Relaxed structures from a DFT study of interstitial H at the coincidence interface of tetragonal MoSi2(110) with N-terminated WC-type TaN(0001)

They can include metastable forms and reference structures, such as a clean host or a free molecule. Learned potentials proposed many of the starting structures, and made any amorphous part.

A slab (HMo26N36Si52Ta27), relaxed in r2SCAN with the first 30 atoms held:
142
Lattice="9.0347 0 0 4.4959 7.8367 0 0 0 36.56" pbc="T T F"
Ta 1.524 0.861 13.285
Ta 4.496 0.863 13.322
Ta 2.999 3.505 13.303
Ta 4.472 6.081 13.3
Ta 7.511 6.122 13.287
Ta 10.539 6.083 13.31
Ta 7.519 0.87 13.385
Ta 6.007 3.479 13.376
Ta 9.02 3.482 13.363
N 9.16 1.657 14.522
N 10.509 4.342 14.503
N 4.483 4.357 14.505
N 7.504 4.51 14.52
N 12.018 6.946 14.511
N 2.969 1.717 14.634
N 5.902 1.678 14.597
N 5.995 6.963 14.581
N 8.972 6.95 14.637
Si 9.589 1.343 16.235
Si 7.448 5.036 16.233
Si 5.285 6.551 16.226
Mo 7.471 7.817 16.174
Si 5.327 1.342 16.294
Si 2.987 2.552 16.283
Si 9.707 6.548 16.286
Mo 5.165 3.935 16.488
Mo 9.79 3.927 16.455
Mo 11.992 7.749 16.491
Si 11.974 5.192 16.64
Si 7.537 2.621 16.73
N 6.027 1.749 6.52
N 9.043 1.748 6.514
N 3.018 1.75 6.503
N 4.517 4.361 6.507
N 7.527 4.364 6.513
N 10.538 4.361 6.506
N 6.013 6.973 6.497
N 9.027 6.974 6.504
N 12.038 6.976 6.509
Ta 1.507 0.871 7.495
Ta 4.515 0.873 7.505
Ta 7.528 0.877 7.516
Ta 3.004 3.484 7.493
Ta 6.018 3.485 7.514
Ta 9.023 3.484 7.51
Ta 4.505 6.1 7.492
Ta 7.513 6.101 7.496
Ta 10.524 6.1 7.495
N 3.004 1.74 9.08
N 6.017 1.742 9.1
N 9.018 1.742 9.092
N 4.506 4.349 9.082
N 7.51 4.347 9.091
N 10.519 4.351 9.08
N 5.998 6.965 9.075
N 9.011 6.968 9.081
N 12.021 6.973 9.084
Ta 1.5 0.871 10.449
Ta 2.999 3.482 10.449
Ta 4.496 6.095 10.448
Ta 7.509 6.096 10.45
Ta 4.512 0.871 10.463
Ta 7.522 0.872 10.477
Ta 6.011 3.482 10.474
Ta 9.019 3.482 10.466
Ta 10.52 6.096 10.451
N 5.99 6.96 11.848
N 6.012 1.74 11.904
N 9.031 1.742 11.881
N 3.007 1.754 11.862
N 4.5 4.353 11.856
N 7.516 4.358 11.879
N 10.523 4.353 11.856
N 9.024 6.963 11.864
N 12.022 6.965 11.859
Si 6.377 7.183 18.543
Si 4.074 0.617 18.608
Mo 1.847 1.939 18.632
Mo 8.608 5.864 18.631
Si 8.632 0.599 18.667
Mo 6.339 1.929 18.707
Si 4.108 3.24 18.666
Si 10.847 4.539 18.711
Si 6.327 4.578 18.665
Mo 4.103 5.865 18.712
Si 10.863 7.177 18.667
Si 8.643 3.263 18.769
Si 5.232 1.287 20.945
Si 9.771 1.289 20.922
Si 2.953 2.577 20.908
Si 7.466 2.58 20.947
Mo 5.228 3.894 20.939
Mo 9.745 3.901 20.939
Si 7.491 5.223 20.918
Si 12.021 5.22 20.93
Si 5.215 6.511 20.923
Si 9.714 6.506 20.907
Mo 7.473 7.818 20.913
Mo 11.987 7.824 20.936
Si 4.086 0.627 23.195
Si 8.614 0.626 23.195
Mo 1.839 1.941 23.195
Mo 6.363 1.93 23.198
Si 4.105 3.249 23.184
Si 8.625 3.251 23.193
Si 6.343 4.546 23.195
Si 10.861 4.546 23.2
Mo 4.088 5.869 23.181
Mo 8.61 5.857 23.187
Si 6.359 7.174 23.188
Si 10.873 7.17 23.189
Mo 5.225 3.904 25.411
Si 2.986 5.201 25.418
Si 5.224 1.307 25.462
Si 9.762 1.288 25.469
Si 2.966 2.589 25.504
Si 7.48 2.598 25.454
Mo 9.751 3.902 25.468
Si 7.497 5.213 25.458
Si 5.23 6.51 25.458
Si 9.715 6.505 25.459
Mo 7.465 7.817 25.459
Mo 11.988 7.807 25.479
Mo 6.356 1.986 27.614
Si 6.378 4.523 27.632
Si 10.959 4.534 27.618
Mo 4.156 5.841 27.631
Si 4.069 0.67 27.738
Si 8.583 0.773 27.738
Mo 1.821 1.942 27.708
Si 8.6 3.264 27.749
Mo 8.63 5.838 27.698
Si 10.724 7.307 27.676
Si 6.499 7.14 27.819
Si 4.194 3.236 27.899
Mo 4.716 7.1 29.597
Si 7.099 0.6 29.657
Si 10.946 3.357 29.749
Mo 10.947 5.963 29.662
Si 4.024 4.672 30.025
Si 8.896 4.655 30.05
H 9.646 5.831 30.989

A slab (HMo26N36Si52Ta27), relaxed in r2SCAN with the first 30 atoms held:
142
Lattice="9.0347 0 0 4.4959 7.8367 0 0 0 36.56" pbc="T T F"
Ta 1.524 0.861 13.285
Ta 4.496 0.863 13.322
Ta 2.999 3.505 13.303
Ta 4.472 6.081 13.3
Ta 7.511 6.122 13.287
Ta 10.539 6.083 13.31
Ta 7.519 0.87 13.385
Ta 6.007 3.479 13.376
Ta 9.02 3.482 13.363
N 9.16 1.657 14.522
N 10.509 4.342 14.503
N 4.483 4.357 14.505
N 7.504 4.51 14.52
N 12.018 6.946 14.511
N 2.969 1.717 14.634
N 5.902 1.678 14.597
N 5.995 6.963 14.581
N 8.972 6.95 14.637
Si 9.589 1.343 16.235
Si 7.448 5.036 16.233
Si 5.285 6.551 16.226
Mo 7.471 7.817 16.174
Si 5.327 1.342 16.294
Si 2.987 2.552 16.283
Si 9.707 6.548 16.286
Mo 5.165 3.935 16.488
Mo 9.79 3.927 16.455
Mo 11.992 7.749 16.491
Si 11.974 5.192 16.64
Si 7.537 2.621 16.73
N 6.027 1.749 6.52
N 9.043 1.748 6.514
N 3.018 1.75 6.503
N 4.517 4.361 6.507
N 7.527 4.365 6.513
N 10.538 4.361 6.506
N 6.013 6.973 6.497
N 9.027 6.974 6.504
N 12.038 6.976 6.509
Ta 1.507 0.871 7.495
Ta 4.515 0.873 7.505
Ta 7.528 0.877 7.516
Ta 3.004 3.484 7.493
Ta 6.018 3.485 7.514
Ta 9.023 3.484 7.51
Ta 4.505 6.1 7.492
Ta 7.513 6.101 7.496
Ta 10.524 6.1 7.495
N 3.004 1.74 9.08
N 6.017 1.742 9.1
N 9.018 1.742 9.092
N 4.506 4.349 9.082
N 7.51 4.347 9.091
N 10.519 4.351 9.08
N 5.998 6.965 9.075
N 9.011 6.968 9.081
N 12.021 6.973 9.084
Ta 1.5 0.871 10.449
Ta 2.999 3.482 10.449
Ta 4.496 6.095 10.448
Ta 7.509 6.096 10.45
Ta 4.512 0.871 10.463
Ta 7.522 0.872 10.477
Ta 6.011 3.482 10.474
Ta 9.019 3.482 10.466
Ta 10.52 6.096 10.451
N 5.99 6.96 11.848
N 6.012 1.74 11.904
N 9.031 1.742 11.881
N 3.007 1.754 11.862
N 4.5 4.353 11.856
N 7.516 4.359 11.879
N 10.523 4.353 11.856
N 9.024 6.963 11.864
N 12.022 6.965 11.859
Si 6.376 7.183 18.543
Si 4.073 0.617 18.606
Mo 1.846 1.939 18.633
Mo 8.608 5.865 18.633
Si 8.631 0.6 18.667
Mo 6.338 1.93 18.708
Si 4.107 3.24 18.665
Si 10.847 4.539 18.711
Si 6.326 4.578 18.664
Mo 4.102 5.865 18.713
Si 10.863 7.178 18.667
Si 8.643 3.263 18.769
Si 5.231 1.288 20.944
Si 9.769 1.289 20.922
Si 2.951 2.578 20.907
Si 7.465 2.581 20.946
Mo 5.227 3.895 20.939
Mo 9.743 3.902 20.941
Si 7.49 5.223 20.917
Si 12.02 5.22 20.931
Si 5.213 6.511 20.924
Si 9.714 6.506 20.905
Mo 7.472 7.818 20.916
Mo 11.987 7.824 20.937
Si 4.083 0.626 23.192
Si 8.613 0.627 23.198
Mo 1.836 1.944 23.198
Mo 6.362 1.93 23.196
Si 4.104 3.251 23.182
Si 8.625 3.25 23.189
Si 6.341 4.547 23.191
Si 10.86 4.546 23.205
Mo 4.086 5.87 23.186
Mo 8.61 5.855 23.191
Si 6.356 7.175 23.189
Si 10.872 7.171 23.187
Si 5.218 1.306 25.448
Si 7.482 2.604 25.446
Mo 5.225 3.901 25.408
Si 7.495 5.217 25.448
Si 12.019 5.204 25.426
Si 9.763 1.29 25.477
Si 2.965 2.587 25.497
Mo 9.742 3.906 25.479
Si 5.226 6.513 25.469
Si 9.713 6.509 25.46
Mo 7.461 7.817 25.459
Mo 11.988 7.816 25.485
Mo 6.342 2.005 27.616
Si 10.968 4.52 27.602
Si 6.373 4.552 27.605
Mo 4.143 5.831 27.636
Si 4.062 0.663 27.709
Si 8.582 0.764 27.741
Mo 1.846 1.928 27.709
Mo 8.647 5.862 27.697
Si 10.716 7.33 27.678
Si 8.587 3.247 27.799
Si 4.186 3.256 27.85
Si 6.482 7.108 27.861
H 6.404 1.998 29.49
Mo 10.918 5.95 29.612
Mo 4.734 7.182 29.643
Si 7.131 0.517 29.723
Si 2.153 3.35 29.745
Si 8.963 4.452 29.852
Si 4.078 4.772 30.064
